Relaxed structures: Pna21 CdP2(100) on Fd-3m Ge(110)

3 cells of CdP2(100) on 4 of Ge(110), with [010] along [001]; the film is strained by +4.7% and +3.2% in the plane and −3.6% along its normal. The learned potential PET-MAD placed the film on the substrate, for up to three pairs of terminations. DFT then relaxed up to 6 Å on each side of the interface, with the rest of the substrate held and the rest of the film rigid, and the same atoms of each slab alone.

The strained slab of Pna21 CdP2(100) alone (24 Cd and 48 P atoms), relaxed in r2SCAN+rVV10:
72
Lattice="0 5.658 0 -16.0032 0 0 0 0 30.24" pbc="T T F"
P -13.207 2.162 6.617
P -7.872 2.162 6.617
P -2.538 2.161 6.617
Cd -11.501 0.27 6.974
Cd -6.166 0.27 6.974
Cd -0.832 0.27 6.974
P -12.099 3.597 7.844
P -6.765 3.597 7.845
P -1.43 3.596 7.845
P -14.671 1.212 8.046
P -9.337 1.213 8.046
P -4.003 1.212 8.046
P -15.757 2.78 9.107
P -10.423 2.781 9.107
P -5.088 2.78 9.107
Cd -13.958 4.65 9.375
Cd -3.29 4.649 9.375
Cd -8.624 4.65 9.375
Cd -11.289 1.835 11.307
Cd -5.955 1.835 11.307
Cd -0.62 1.835 11.307
P -13.081 5.597 11.58
P -7.746 5.597 11.58
P -2.412 5.597 11.58
P -12.079 3.995 12.658
P -6.744 3.995 12.658
P -1.41 3.995 12.658
P -14.745 0.803 12.802
P -9.41 0.803 12.802
P -4.076 0.803 12.802
P -15.744 4.856 13.878
P -10.409 4.856 13.878
P -5.075 4.856 13.878
Cd -13.95 2.966 14.16
Cd -8.616 2.966 14.16
Cd -3.282 2.966 14.16
Cd -11.288 0.127 16.087
Cd -5.954 0.127 16.087
Cd -0.619 0.127 16.087
P -13.078 2.022 16.363
P -7.743 2.022 16.363
P -2.409 2.022 16.363
P -12.079 3.626 17.439
P -6.744 3.626 17.439
P -1.41 3.626 17.439
P -14.75 1.158 17.582
P -9.415 1.158 17.582
P -4.081 1.158 17.582
P -15.742 2.762 18.66
P -10.407 2.762 18.66
P -5.073 2.762 18.66
Cd -13.952 4.657 18.935
Cd -8.618 4.657 18.935
Cd -3.283 4.657 18.935
Cd -11.296 1.824 20.85
Cd -5.962 1.824 20.85
Cd -0.627 1.824 20.85
P -13.078 5.617 21.116
P -7.744 5.617 21.116
P -2.41 5.617 21.116
P -12.011 4.036 22.167
P -6.676 4.036 22.167
P -1.342 4.036 22.167
P -14.767 0.751 22.373
P -9.432 0.751 22.373
P -4.098 0.751 22.373
Cd -14.166 3.086 23.224
Cd -8.831 3.086 23.224
Cd -3.497 3.086 23.224
P -15.871 4.97 23.589
P -10.536 4.97 23.589
P -5.202 4.97 23.589
